Relaxed point defects in YSc2S6Ag3 (P31m)

Each is one defect in a periodic cell, named by the atoms that it adds and removes. Nearby atoms may have rearranged, and its site needn't be the most stable one. Unless it was free, the lattice is the bulk crystal's, which may come from another functional.

S in place of one Y atom (Ag12S25Sc8Y3, charge +1), loosely relaxed in r2SCAN:
48
Lattice="-6.6847 0 6.7069 -6.6847 0 -6.7069 0 -11.5783 0" pbc="T T T"
S -6.671 -0.007 -6.197
S -7.653 -9.893 -5.4
S -7.566 -5.812 -5.376
S -7.648 -1.677 -5.393
Ag -8.341 -5.737 -3.068
Ag -4.313 -7.388 -2.957
Ag -7.765 -9.89 -2.935
Ag -4.303 -4.221 -2.948
Ag -7.582 -1.446 -2.944
Ag -4.604 -0.021 -2.926
S -2.389 -0.013 -1.616
S -5.576 -9.575 -1.493
S -8.757 -7.791 -1.519
S -2.144 -7.843 -1.474
S -8.762 -3.793 -1.473
S -2.14 -3.751 -1.465
S -5.571 -2.049 -1.48
S -5.635 -5.803 -1.395
S -9.072 -0.012 -1.44
Sc -3.4 -9.74 -0.16
Sc -3.405 -1.854 -0.15
Sc -10.041 -9.555 -0.12
Sc -10.051 -2.033 -0.101
Y -9.955 -5.802 0.038
Sc -6.604 -7.742 0.1
Y -3.279 -5.803 0.072
Sc -6.613 -3.869 0.118
Y -6.73 -0.016 0.09
S -11.188 -7.833 1.345
S -11.407 -0.001 1.341
S -4.31 -0.005 1.332
S -7.93 -9.566 1.367
S -4.381 -7.916 1.372
S -7.623 -5.808 1.42
S -11.186 -3.775 1.355
S -4.379 -3.69 1.372
S -7.933 -2.038 1.381
Ag -4.993 -0.027 3.687
Ag -7.591 -9.917 3.771
Ag -4.324 -7.692 3.804
Ag -8.187 -5.794 3.794
Ag -4.287 -3.857 3.805
Ag -7.584 -1.681 3.775
S -5.478 -9.553 5.173
S -5.591 -5.793 5.15
S -5.488 -2.046 5.202
Sc -6.568 -7.707 6.564
Sc -6.573 -3.907 6.58

S in place of one Y atom (Ag12S25Sc8Y3, charge -1), loosely relaxed in r2SCAN:
48
Lattice="-6.6847 0 6.7069 -6.6847 0 -6.7069 0 -11.5783 0" pbc="T T T"
S -6.577 -0.152 -5.962
S -7.625 -5.617 -5.405
S -7.549 -1.909 -5.401
S -8.114 -9.086 -5.173
Ag -8.528 -5.869 -3.147
Ag -7.544 -10.048 -3.019
Ag -4.279 -4.288 -3.038
Ag -7.618 -1.622 -2.953
Ag -4.37 -7.441 -2.949
Ag -4.427 -0.051 -2.937
S -2.324 -11.512 -1.464
S -5.553 -9.572 -1.494
S -8.852 -7.818 -1.493
S -2.197 -7.784 -1.536
S -5.675 -5.757 -1.46
S -8.753 -3.85 -1.523
S -2.182 -3.703 -1.546
S -5.523 -2.006 -1.471
S -9.037 -0.006 -1.521
Sc -10.014 -2.046 -0.182
Sc -10.137 -9.632 -0.111
Sc -3.325 -1.795 -0.103
Y -6.711 -11.562 0.036
Sc -3.299 -9.604 0.042
Sc -6.7 -7.724 -0.001
Sc -0.066 -7.727 0.038
Y -10.012 -5.834 0.004
Y -3.309 -5.767 0.005
Sc -6.639 -3.843 0.075
S -7.958 -9.575 1.34
S -4.593 -7.759 1.336
S -11.168 -3.776 1.284
S -4.402 -3.676 1.331
S -11.256 -0.203 1.324
S -4.332 -11.558 1.369
S -11.219 -7.854 1.354
S -7.68 -5.774 1.372
S -7.909 -2.007 1.359
Ag -7.545 -10.039 3.718
Ag -4.322 -4.068 3.744
Ag -4.911 -11.532 3.778
Ag -4.331 -7.706 3.761
Ag -8.127 -5.77 3.772
Ag -7.614 -1.582 3.795
S -5.407 -2.129 5.042
S -5.547 -9.509 5.22
S -5.633 -5.847 5.155
Sc -6.573 -3.878 6.485

S in place of one Y atom (Ag12S25Sc8Y3, charge -3), loosely relaxed in r2SCAN:
48
Lattice="-6.6847 0 6.7069 -6.6847 0 -6.7069 0 -11.5783 0" pbc="T T T"
S -7.603 -5.786 -5.453
S -7.878 -9.461 -5.417
S -8.139 -2.554 -4.832
Ag -7.394 -10.102 -3.154
Ag -8.396 -5.833 -3.148
Ag -4.755 -0.011 -3.134
Ag -4.301 -4.126 -2.978
Ag -4.341 -7.408 -2.949
Ag -7.561 -1.648 -2.65
S -2.59 -11.493 -1.753
S -2.168 -7.774 -1.566
S -8.953 -11.459 -1.524
S -5.573 -9.505 -1.478
S -8.83 -7.708 -1.451
S -5.666 -5.744 -1.503
S -8.809 -3.814 -1.471
S -2.16 -3.708 -1.538
S -5.436 -1.964 -1.41
Sc -3.24 -9.662 -0.052
Sc -10.076 -1.795 -0.072
Sc -10.066 -9.64 -0.004
Sc -6.688 -7.681 0.014
Y -3.297 -5.752 -0.012
Y -10.043 -5.736 0.04
Sc -6.678 -3.809 0.002
Sc -3.132 -1.802 0.028
Y -6.639 -11.519 0.078
S -0.71 -1.228 0.492
S -11.054 -11.515 1.187
S -4.477 -7.773 1.277
S -4.498 -3.74 1.252
S -11.191 -3.64 1.349
S -4.261 -11.521 1.395
S -7.836 -9.489 1.395
S -11.184 -7.792 1.36
S -7.679 -5.741 1.378
S -7.855 -1.981 1.351
Ag -4.324 -4.271 3.618
Ag -4.356 -7.363 3.692
Ag -7.538 -10 3.846
Ag -8.016 -5.737 3.791
Ag -7.523 -1.478 3.814
Ag -4.868 -11.536 3.85
S -5.281 -2.217 4.912
S -5.375 -9.348 5.053
S -5.672 -5.717 5.282
Sc -6.666 -7.812 6.659
Sc -6.687 -3.626 6.697

S in place of one Y atom (Ag12S25Sc8Y3, charge -2, atomic moments summing to 0.7 μB), relaxed in r2SCAN:
48
Lattice="-6.6847 0 6.7069 -6.6847 0 -6.7069 0 -11.5783 0" pbc="T T T"
S -7.886 -9.467 -5.398
S -7.609 -5.762 -5.448
S -8.12 -2.49 -4.869
Ag -7.383 -10.11 -3.14
Ag -8.39 -5.838 -3.143
Ag -4.695 -0.023 -3.13
Ag -4.3 -4.145 -2.993
Ag -4.339 -7.412 -2.935
Ag -7.571 -1.649 -2.659
S -2.57 -11.511 -1.769
S -8.961 -11.462 -1.513
S -5.55 -9.525 -1.479
S -2.164 -7.783 -1.549
S -8.831 -7.706 -1.458
S -5.667 -5.736 -1.496
S -8.813 -3.802 -1.484
S -2.167 -3.712 -1.539
S -5.442 -1.951 -1.418
Sc -10.045 -1.818 -0.065
Sc -10.062 -9.613 -0.011
Sc -3.255 -9.636 -0.017
Sc -6.69 -7.674 0.009
Y -3.301 -5.757 -0.008
Y -10.045 -5.739 0.048
Sc -6.684 -3.818 0.01
Sc -3.163 -1.813 0.005
Y -6.638 -11.514 0.082
S -0.691 -1.207 0.428
S -11.061 -11.523 1.202
S -4.49 -7.772 1.303
S -4.494 -3.72 1.272
S -11.197 -3.634 1.337
S -4.256 -11.532 1.384
S -7.849 -9.494 1.388
S -11.185 -7.787 1.369
S -7.68 -5.739 1.376
S -7.86 -1.975 1.355
Ag -4.345 -4.266 3.631
Ag -4.384 -7.408 3.723
Ag -4.84 -11.521 3.823
Ag -7.543 -9.969 3.827
Ag -8.029 -5.747 3.791
Ag -7.502 -1.482 3.801
S -5.295 -2.209 4.903
S -5.406 -9.39 5.098
S -5.664 -5.726 5.26
Sc -6.672 -7.808 6.693
Sc -6.679 -3.644 6.667

S in place of one Sc atom (Ag12S25Sc7Y4, charge +1), loosely relaxed in r2SCAN:
48
Lattice="-6.6847 0 6.7069 -6.6847 0 -6.7069 0 -11.5783 0" pbc="T T T"
S -6.705 -7.717 -6.138
S -7.785 -2.083 -5.414
S -7.788 -9.356 -5.331
S -7.579 -5.956 -5.318
Ag -7.418 -1.515 -3.08
Ag -4.286 -4.2 -2.984
Ag -7.755 -9.841 -2.929
Ag -4.448 -7.516 -2.916
Ag -8.184 -5.835 -2.948
Ag -4.67 -0.036 -2.93
S -2.309 -7.782 -1.627
S -2.306 -11.555 -1.509
S -5.611 -9.595 -1.489
S -8.903 -7.81 -1.47
S -5.725 -5.776 -1.481
S -8.814 -3.772 -1.508
S -2.18 -3.777 -1.527
S -8.934 -0.061 -1.503
S -5.522 -2.006 -1.426
Sc -3.429 -9.567 -0.189
Sc -10.027 -9.78 -0.148
Y -3.383 -5.815 -0.102
Y -10.047 -5.737 -0.063
Sc -9.996 -1.954 0.027
Sc -3.306 -1.93 0.001
Sc -6.734 -7.72 0.08
Sc -6.68 -3.872 0.064
Y -6.655 -0.012 0.134
S -4.193 -11.505 1.327
S -4.494 -7.809 1.327
S -11.227 -3.77 1.327
S -4.451 -3.785 1.339
S -11.029 -0.008 1.339
S -7.967 -9.537 1.367
S -11.437 -7.841 1.404
S -7.756 -5.8 1.375
S -7.86 -2.05 1.401
Ag -4.918 -11.479 3.629
Ag -4.245 -4.202 3.721
Ag -7.665 -9.719 3.802
Ag -4.457 -7.588 3.781
Ag -7.866 -5.799 3.834
Ag -7.64 -1.687 3.8
S -5.454 -1.986 5.149
S -5.488 -9.631 5.183
S -5.61 -5.74 5.163
Sc -6.596 -3.822 6.503
Y -6.637 -0.015 6.635

S in place of one Sc atom (Ag12S25Sc7Y4, charge -1), loosely relaxed in r2SCAN:
48
Lattice="-6.6847 0 6.7069 -6.6847 0 -6.7069 0 -11.5783 0" pbc="T T T"
S -6.617 -7.89 -5.516
S -7.836 -1.864 -5.483
S -7.7 -9.681 -5.281
S -7.907 -5.32 -5.242
Ag -7.327 -1.363 -3.169
Ag -8.619 -5.783 -3.003
Ag -4.217 -4.49 -3.041
Ag -4.54 -0.076 -2.972
Ag -7.91 -9.876 -2.853
Ag -4.261 -7.647 -2.85
S -2.288 -11.516 -1.62
S -2.222 -3.741 -1.59
S -5.573 -9.613 -1.516
S -8.877 -7.809 -1.504
S -2.203 -7.749 -1.46
S -5.736 -5.808 -1.502
S -5.553 -2.007 -1.493
S -8.93 -0.15 -1.478
S -8.889 -3.803 -1.43
Sc -9.997 -9.793 -0.176
Sc -3.365 -9.566 -0.168
Sc -3.327 -1.867 -0.095
Sc -6.687 -7.726 0.001
Y -10.105 -5.794 0.002
Y -3.35 -5.743 -0.012
Sc -6.72 -3.899 -0.007
Sc -0.057 -3.837 -0.035
Sc -10.012 -2.01 0.038
Y -6.65 -0.036 0.089
S -4.226 -11.511 1.285
S -7.907 -9.559 1.326
S -4.48 -7.82 1.317
S -4.531 -3.663 1.288
S -11.042 -0.033 1.285
S -11.213 -8.053 1.446
S -7.742 -5.833 1.359
S -11.252 -3.783 1.375
S -7.852 -2.05 1.385
Ag -4.617 -4.281 3.613
Ag -4.847 -0.038 3.621
Ag -7.624 -9.499 3.783
Ag -4.579 -7.489 3.75
Ag -7.837 -5.833 3.821
Ag -7.625 -1.816 3.796
S -5.381 -9.646 5.053
S -5.438 -2.055 5.135
S -5.66 -5.763 5.278
Y -6.578 -11.576 6.469

S in place of one Sc atom (Ag12S25Sc7Y4, charge -3), relaxed in r2SCAN:
48
Lattice="-6.6847 0 6.7069 -6.6847 0 -6.7069 0 -11.5783 0" pbc="T T T"
Sc -6.694 -3.914 -6.677
S -7.801 -1.983 -5.472
S -7.727 -5.62 -5.293
S -8.191 -10.263 -4.793
Ag -4.639 -7.138 -3.211
Ag -8.755 -5.698 -3.115
Ag -7.835 -1.847 -3.033
Ag -4.729 -11.479 -2.936
Ag -4.365 -4.144 -2.913
Ag -7.573 -9.56 -2.587
S -2.579 -7.765 -1.83
S -2.252 -11.546 -1.59
S -2.115 -3.808 -1.621
S -5.518 -2.003 -1.597
S -8.813 -7.675 -1.465
S -8.934 -0.073 -1.46
S -5.428 -9.548 -1.408
S -5.713 -5.761 -1.434
S -8.833 -3.743 -1.425
Sc -3.247 -1.927 -0.183
Y -3.217 -5.829 -0.07
Sc -10.002 -9.571 -0.04
Sc -3.158 -9.617 0.015
Sc -6.644 -3.858 0.007
Y -6.642 -0.012 -0.023
Sc -6.629 -7.709 0.059
Y -10.049 -5.795 0.096
Sc -9.99 -1.88 0.063
S -0.842 -8.878 0.535
S -11.124 -7.854 1.246
S -4.423 -3.724 1.221
S -4.313 -0.105 1.203
S -7.782 -9.572 1.35
S -11.003 -11.508 1.362
S -4.402 -7.787 1.375
S -7.626 -5.758 1.403
S -11.172 -3.724 1.395
S -7.796 -2.022 1.387
Ag -4.714 -0.384 3.537
Ag -4.391 -3.814 3.634
Ag -7.42 -9.189 3.818
Ag -4.82 -7.585 3.81
Ag -7.569 -1.729 3.799
Ag -7.623 -6.168 3.857
S -5.211 -9.858 4.896
S -5.466 -5.55 5.119
S -5.482 -1.969 5.328
Y -6.652 -11.393 6.673

S in place of one Sc atom (Ag12S25Sc7Y4, charge -2, atomic moments summing to 0.7 μB), relaxed in r2SCAN:
48
Lattice="-6.6847 0 6.7069 -6.6847 0 -6.7069 0 -11.5783 0" pbc="T T T"
Sc -6.672 -3.882 -6.672
S -7.781 -1.957 -5.446
S -7.685 -5.601 -5.282
S -8.199 -10.171 -4.89
Ag -4.559 -7.059 -3.227
Ag -8.643 -5.708 -3.076
Ag -4.94 -11.51 -3.009
Ag -7.695 -1.829 -3.014
Ag -4.419 -4.011 -2.888
Ag -7.673 -9.684 -2.595
S -2.565 -7.747 -1.871
S -2.257 -11.532 -1.604
S -2.123 -3.812 -1.586
S -8.807 -7.703 -1.473
S -5.494 -1.997 -1.543
S -8.931 -0.082 -1.467
S -5.464 -9.557 -1.447
S -5.673 -5.788 -1.432
S -8.821 -3.749 -1.433
Sc -9.983 -9.626 -0.061
Sc -3.214 -9.619 -0.073
Sc -3.227 -1.917 -0.122
Sc -6.623 -7.719 0.048
Y -3.195 -5.812 -0.004
Sc -6.64 -3.858 0.018
Y -6.648 -0.01 0.016
Y -10.029 -5.802 0.087
Sc -9.994 -1.903 0.052
S -0.81 -8.817 0.46
S -4.296 -0.074 1.226
S -11.007 -11.527 1.343
S -11.129 -7.898 1.292
S -4.401 -7.821 1.342
S -4.419 -3.728 1.27
S -7.799 -9.556 1.355
S -7.611 -5.775 1.401
S -11.154 -3.727 1.401
S -7.802 -2.042 1.39
Ag -4.85 -0.238 3.55
Ag -4.465 -4.003 3.683
Ag -7.501 -9.381 3.827
Ag -4.576 -7.505 3.767
Ag -7.615 -1.772 3.807
Ag -7.655 -6.024 3.858
S -5.22 -9.758 4.917
S -5.534 -5.674 5.218
S -5.463 -1.986 5.268
Y -6.645 -11.386 6.628

Ag in place of one S atom (Ag13S23Sc8Y4, charge +1), loosely relaxed in r2SCAN:
48
Lattice="-6.6847 0 6.7069 -6.6847 0 -6.7069 0 -11.5783 0" pbc="T T T"
Sc -6.678 -7.73 -6.7
Sc -6.679 -3.852 -6.692
S -7.829 -9.591 -5.377
S -7.677 -5.793 -5.372
S -7.821 -1.984 -5.372
Ag -5.293 -0.027 -3.135
Ag -4.248 -7.401 -2.983
Ag -8.142 -5.795 -2.981
Ag -4.232 -4.188 -2.989
Ag -7.731 -9.796 -2.932
Ag -7.736 -1.776 -2.926
Ag -2.776 -0.008 -1.918
S -5.451 -9.588 -1.514
S -2.164 -7.856 -1.513
S -8.856 -7.806 -1.514
S -5.673 -5.786 -1.528
S -8.843 -3.772 -1.519
S -2.163 -3.717 -1.506
S -5.448 -1.996 -1.495
S -8.99 0.001 -1.493
Y -3.308 -5.786 -0.054
Y -13.295 -11.573 -0.019
Y -6.655 -11.573 0.029
Sc -9.982 -9.641 0.01
Sc -6.69 -7.701 -0.032
Y -10.032 -5.787 0.014
Sc -6.696 -3.88 -0.009
Sc -9.981 -1.936 -0.003
Sc -3.369 -9.515 0.119
Sc -3.366 -2.071 0.134
S -11.184 -7.827 1.338
S -7.68 -5.796 1.334
S -11.184 -3.747 1.337
S -4.254 -0.001 1.307
S -7.823 -9.534 1.359
S -4.535 -7.743 1.373
S -4.542 -3.838 1.386
S -7.827 -2.033 1.355
S -10.993 -0.001 1.354
Ag -4.758 -11.577 3.706
Ag -8.147 -5.781 3.748
Ag -7.493 -1.533 3.741
Ag -7.509 -10.038 3.751
Ag -4.312 -7.389 3.777
Ag -4.299 -4.173 3.795
S -5.479 -9.552 5.206
S -5.703 -5.788 5.219
S -5.486 -2.025 5.21

Ag in place of one S atom (Ag13S23Sc8Y4, charge +3), loosely relaxed in r2SCAN:
48
Lattice="-6.6847 0 6.7069 -6.6847 0 -6.7069 0 -11.5783 0" pbc="T T T"
Sc -6.761 -7.685 -6.572
Sc -6.739 -3.841 -6.586
Y -6.564 -11.576 -6.327
S -7.966 -9.56 -5.277
S -7.747 -5.757 -5.256
S -7.974 -2.002 -5.281
Ag -4.06 -7.385 -2.99
Ag -4.141 -4.284 -3.009
Ag -5.15 -0.013 -2.955
Ag -7.67 -9.758 -2.858
Ag -7.674 -1.815 -2.858
Ag -7.92 -5.787 -2.834
S -9.024 -11.569 -1.459
S -5.455 -9.536 -1.502
S -8.953 -7.804 -1.517
S -5.656 -5.782 -1.511
S -8.948 -3.774 -1.52
S -5.457 -2.032 -1.474
S -2.208 -7.87 -1.377
S -2.269 -3.705 -1.366
Y -6.649 -11.565 -0.061
Sc -6.757 -7.637 -0.099
Sc -6.755 -3.903 -0.062
Sc -10.061 -9.599 -0.004
Sc -10.055 -1.965 -0.036
Y -10.126 -5.783 0.062
Y -3.366 -5.803 0.068
Sc -3.498 -9.416 0.224
Sc -3.545 -2.151 0.296
S -4.309 -11.554 1.313
S -7.869 -9.506 1.316
S -7.744 -5.781 1.337
S -7.86 -2.014 1.343
S -11.245 -7.843 1.4
S -11.23 -3.703 1.386
S -10.922 -11.571 1.501
S -4.687 -7.717 1.471
S -4.685 -3.901 1.497
Ag -8.605 -11.552 2.701
Ag -6.593 -9.492 3.313
Ag -7.409 -2.59 3.652
Ag -4.377 -7.279 3.838
Ag -8.067 -5.832 3.777
Ag -4.506 -0.049 3.758
Ag -4.573 -3.882 3.94
S -5.797 -5.764 5.273
S -5.653 -1.862 5.327
S -5.617 -9.636 5.427

Ag in place of one S atom (Ag13S23Sc8Y4, charge -1), loosely relaxed in r2SCAN:
48
Lattice="-6.6847 0 6.7069 -6.6847 0 -6.7069 0 -11.5783 0" pbc="T T T"
Sc -6.703 -3.845 -6.649
Y -6.727 -11.563 -6.433
S -7.966 -9.409 -5.308
S -7.653 -5.794 -5.318
S -7.847 -2.113 -5.233
Ag -5.184 -10.11 -4.082
Ag -5.686 -1.166 -3.727
Ag -7.681 -10.917 -3.315
Ag -8.379 -5.867 -3.014
Ag -4.344 -7.426 -2.898
Ag -4.399 -4.171 -2.938
S -2.174 -7.82 -1.481
S -8.788 -3.858 -1.484
S -9.174 -0.014 -1.477
S -5.477 -9.432 -1.418
S -8.83 -7.804 -1.429
S -5.676 -5.801 -1.387
S -2.171 -3.784 -1.444
S -5.419 -2.18 -1.398
S -2.306 -0.027 -1.326
Y -6.661 -0.038 -0.334
Sc -9.966 -2.062 -0.166
Sc -9.962 -9.636 -0.069
Sc -0.033 -7.716 0.006
Y -10.003 -5.812 0.05
Sc -3.413 -9.645 0.067
Sc -6.642 -7.749 0.106
Y -3.343 -5.814 0.091
Sc -6.653 -3.865 0.096
Sc -3.336 -1.956 0.138
S -7.815 -9.681 1.337
S -7.841 -1.949 1.343
S -11.197 -7.869 1.399
S -7.689 -5.797 1.434
S -11.151 -3.745 1.368
S -4.458 -0.01 1.351
S -4.516 -7.804 1.493
S -4.499 -3.811 1.483
Ag -9.845 -0.232 2.035
Ag -5.02 -11.568 3.711
Ag -7.804 -10.067 3.751
Ag -8.394 -5.792 3.756
Ag -7.778 -1.655 3.789
Ag -4.351 -7.588 3.92
Ag -4.35 -3.999 3.913
S -5.572 -9.639 5.337
S -5.662 -5.793 5.273
S -5.572 -1.957 5.329

Ag in place of one S atom (Ag13S23Sc8Y4, charge +2, atomic moments summing to 0.6 μB), loosely relaxed in r2SCAN:
48
Lattice="-6.6847 0 6.7069 -6.6847 0 -6.7069 0 -11.5783 0" pbc="T T T"
Sc -6.692 -7.717 -6.673
Sc -6.694 -3.86 -6.672
S -7.855 -9.597 -5.368
S -7.697 -5.787 -5.357
S -7.85 -1.976 -5.37
Ag -5.36 -0.006 -3.156
Ag -4.241 -7.401 -2.987
Ag -8.135 -5.802 -2.962
Ag -4.237 -4.214 -2.997
Ag -7.703 -9.748 -2.916
Ag -7.707 -1.813 -2.919
Ag -2.764 -0.007 -2.202
S -5.422 -9.591 -1.523
S -2.177 -7.886 -1.497
S -8.86 -7.804 -1.51
S -5.677 -5.791 -1.524
S -8.852 -3.774 -1.521
S -2.181 -3.687 -1.504
S -5.425 -1.987 -1.511
S -8.989 0.001 -1.517
Y -3.319 -5.785 -0.051
Y -6.651 -11.575 -0.004
Sc -9.979 -9.634 -0.015
Sc -6.703 -7.682 -0.023
Y -10.058 -5.784 0.031
Sc -6.704 -3.895 -0.024
Sc -9.976 -1.947 -0.025
Y -13.238 -11.573 0.093
Sc -3.408 -9.487 0.161
Sc -3.407 -2.096 0.167
S -7.841 -9.547 1.336
S -11.189 -7.842 1.338
S -7.692 -5.789 1.343
S -11.193 -3.729 1.337
S -7.841 -2.025 1.332
S -4.262 -0.001 1.292
S -4.562 -7.725 1.403
S -4.568 -3.852 1.408
S -10.93 -0.001 1.4
Ag -7.374 -9.919 3.677
Ag -7.376 -1.669 3.673
Ag -4.665 -0.001 3.72
Ag -4.335 -7.422 3.819
Ag -8.145 -5.796 3.775
Ag -4.331 -4.145 3.825
S -5.513 -9.585 5.246
S -5.719 -5.787 5.228
S -5.518 -1.988 5.248

Ag in place of one Y atom (Ag13S24Sc8Y3, charge -2), loosely relaxed in r2SCAN:
48
Lattice="-6.6847 0 6.7069 -6.6847 0 -6.7069 0 -11.5783 0" pbc="T T T"
S -7.92 -9.432 -5.37
S -7.626 -5.793 -5.423
S -7.933 -2.161 -5.357
Ag -6.681 -0.017 -5.438
Ag -8.47 -5.789 -3.134
Ag -7.544 -9.997 -3.027
Ag -4.333 -7.411 -2.99
Ag -4.298 -4.21 -3.009
Ag -7.549 -1.61 -3.012
Ag -4.576 -0.004 -2.964
S -9.01 -11.576 -1.561
S -2.189 -7.827 -1.556
S -2.186 -3.744 -1.566
S -5.548 -9.547 -1.5
S -8.816 -7.777 -1.507
S -5.673 -5.785 -1.494
S -8.815 -3.8 -1.509
S -5.548 -2.027 -1.486
S -2.403 -0.002 -1.54
Sc -10.077 -9.666 -0.065
Sc -10.079 -1.906 -0.07
Y -6.714 -11.575 0.011
Sc -3.302 -9.699 -0.037
Sc -6.671 -7.718 0.014
Y -10.026 -5.786 -0.031
Y -3.313 -5.785 -0.019
Sc -6.671 -3.855 0.019
Sc -3.307 -1.883 -0.038
S -10.905 -11.575 1.308
S -7.861 -9.532 1.346
S -11.193 -7.827 1.319
S -4.489 -7.807 1.31
S -4.494 -3.77 1.315
S -11.2 -3.744 1.314
S -7.862 -2.041 1.345
S -7.694 -5.789 1.356
S -4.345 -0.002 1.353
Ag -4.342 -7.536 3.738
Ag -4.347 -4.012 3.748
Ag -4.897 -11.571 3.777
Ag -7.592 -10.004 3.77
Ag -8.121 -5.788 3.757
Ag -7.591 -1.552 3.759
S -5.452 -9.469 5.111
S -5.466 -2.095 5.122
S -5.674 -5.788 5.19
Sc -6.667 -7.785 6.635
Sc -6.677 -3.796 6.638

Ag in place of one Y atom (Ag13S24Sc8Y3, charge -1, atomic moments summing to 0.8 μB), loosely relaxed in r2SCAN:
48
Lattice="-6.6847 0 6.7069 -6.6847 0 -6.7069 0 -11.5783 0" pbc="T T T"
Ag -6.652 -0.074 -5.463
S -7.893 -9.476 -5.399
S -7.641 -5.802 -5.417
S -7.954 -2.169 -5.35
Ag -8.474 -5.781 -3.128
Ag -7.555 -9.986 -3.032
Ag -4.328 -7.413 -2.989
Ag -4.29 -4.215 -3.008
Ag -7.562 -1.611 -3.007
Ag -4.599 -0.027 -3.003
S -2.185 -7.822 -1.553
S -2.183 -3.751 -1.551
S -2.45 -0.009 -1.614
S -9.003 -11.572 -1.548
S -5.538 -9.559 -1.506
S -8.808 -7.762 -1.516
S -5.673 -5.779 -1.492
S -8.825 -3.791 -1.519
S -5.547 -2.011 -1.489
Sc -10.045 -9.62 -0.09
Sc -10.051 -1.911 -0.057
Y -6.702 -11.565 0.023
Sc -3.305 -9.681 -0.03
Sc -6.665 -7.716 0.016
Y -10.03 -5.776 -0.009
Y -3.322 -5.793 -0.02
Sc -6.686 -3.858 0.013
Sc -3.33 -1.905 -0.033
S -10.892 -11.55 1.299
S -11.195 -7.827 1.315
S -4.483 -7.815 1.325
S -4.507 -3.77 1.319
S -11.205 -3.724 1.322
S -4.325 -0.004 1.349
S -7.866 -9.529 1.355
S -7.686 -5.785 1.353
S -7.865 -2.023 1.36
Ag -4.869 -11.563 3.763
Ag -7.599 -9.986 3.785
Ag -4.373 -7.562 3.763
Ag -8.12 -5.786 3.754
Ag -4.361 -3.992 3.75
Ag -7.565 -1.56 3.787
S -5.463 -9.499 5.127
S -5.463 -2.086 5.118
S -5.658 -5.773 5.172
Sc -6.669 -7.778 6.639
Sc -6.692 -3.819 6.672

Ag in place of one Sc atom (Ag13S24Sc7Y4, charge -2), relaxed in r2SCAN:
48
Lattice="-6.6847 0 6.7069 -6.6847 0 -6.7069 0 -11.5783 0" pbc="T T T"
Ag -6.764 -7.675 -5.641
S -7.826 -1.964 -5.447
S -8.001 -9.777 -5.285
S -7.799 -5.484 -5.265
Ag -4.124 -7.399 -2.973
Ag -8.451 -5.782 -2.963
Ag -4.243 -4.305 -3.013
Ag -7.607 -1.646 -3.04
Ag -4.84 -0.002 -2.987
Ag -7.65 -10.008 -2.912
S -2.335 -11.572 -1.585
S -2.172 -3.766 -1.581
S -5.541 -9.566 -1.508
S -8.839 -7.815 -1.521
S -2.197 -7.806 -1.479
S -5.691 -5.804 -1.505
S -8.848 -3.732 -1.485
S -5.518 -2.039 -1.538
S -8.997 -0.072 -1.478
Sc -3.309 -1.93 -0.067
Sc -10.027 -9.65 -0.045
Sc -3.32 -9.643 -0.043
Sc -6.677 -7.726 0.009
Y -10.077 -5.804 -0.029
Y -3.292 -5.811 -0.041
Sc -6.676 -3.89 -0.022
Sc -10.017 -1.935 0.015
Y -6.681 -0.021 -0.012
S -11.024 -11.573 1.334
S -7.824 -9.575 1.337
S -4.483 -7.811 1.333
S -7.695 -5.793 1.329
S -11.208 -3.761 1.338
S -4.489 -3.742 1.28
S -4.333 -0.049 1.28
S -10.998 -7.853 1.375
S -7.84 -2.052 1.356
Ag -4.892 -11.55 3.627
Ag -4.393 -4.136 3.669
Ag -7.576 -1.627 3.735
Ag -7.666 -9.675 3.799
Ag -4.483 -7.554 3.79
Ag -7.883 -5.869 3.792
S -5.426 -9.637 5.119
S -5.617 -5.703 5.162
S -5.481 -1.999 5.196
Y -6.659 -11.497 6.626
Sc -6.686 -3.849 6.644

Ag in place of one Sc atom (Ag13S24Sc7Y4, charge -1, atomic moments summing to 0.8 μB), loosely relaxed in r2SCAN:
48
Lattice="-6.6847 0 6.7069 -6.6847 0 -6.7069 0 -11.5783 0" pbc="T T T"
Ag -7.005 -7.707 -5.713
S -7.817 -1.979 -5.458
S -7.975 -9.855 -5.27
S -7.717 -5.455 -5.27
Ag -4.158 -7.487 -2.973
Ag -8.398 -5.795 -2.977
Ag -4.244 -4.328 -3.034
Ag -7.586 -1.644 -3.046
Ag -4.791 -0.019 -2.977
Ag -7.614 -10.017 -2.899
S -2.334 -11.56 -1.59
S -2.181 -3.766 -1.586
S -5.543 -9.559 -1.496
S -8.842 -7.806 -1.502
S -2.183 -7.805 -1.477
S -5.669 -5.802 -1.491
S -8.835 -3.751 -1.481
S -5.528 -2.02 -1.514
S -8.988 -0.044 -1.474
Sc -3.337 -9.643 -0.059
Sc -3.31 -1.921 -0.066
Sc -10.054 -9.662 -0.043
Sc -6.678 -7.706 0.032
Y -10.077 -5.795 -0.022
Y -3.293 -5.786 -0.031
Sc -6.661 -3.879 -0.005
Sc -9.994 -1.93 0.017
Y -6.683 -0.011 0.024
S -11.029 -11.573 1.328
S -7.87 -9.545 1.345
S -4.464 -7.81 1.337
S -7.708 -5.782 1.342
S -11.201 -3.744 1.322
S -4.465 -3.74 1.295
S -4.311 -0.025 1.294
S -11.193 -7.837 1.379
S -7.83 -2.046 1.363
Ag -4.918 -11.497 3.627
Ag -4.35 -4.142 3.691
Ag -7.622 -9.72 3.784
Ag -4.425 -7.539 3.794
Ag -7.876 -5.847 3.803
Ag -7.63 -1.685 3.764
S -5.444 -9.603 5.14
S -5.445 -1.99 5.142
S -5.616 -5.709 5.162
Y -6.635 -11.55 6.58
Sc -6.644 -3.807 6.574
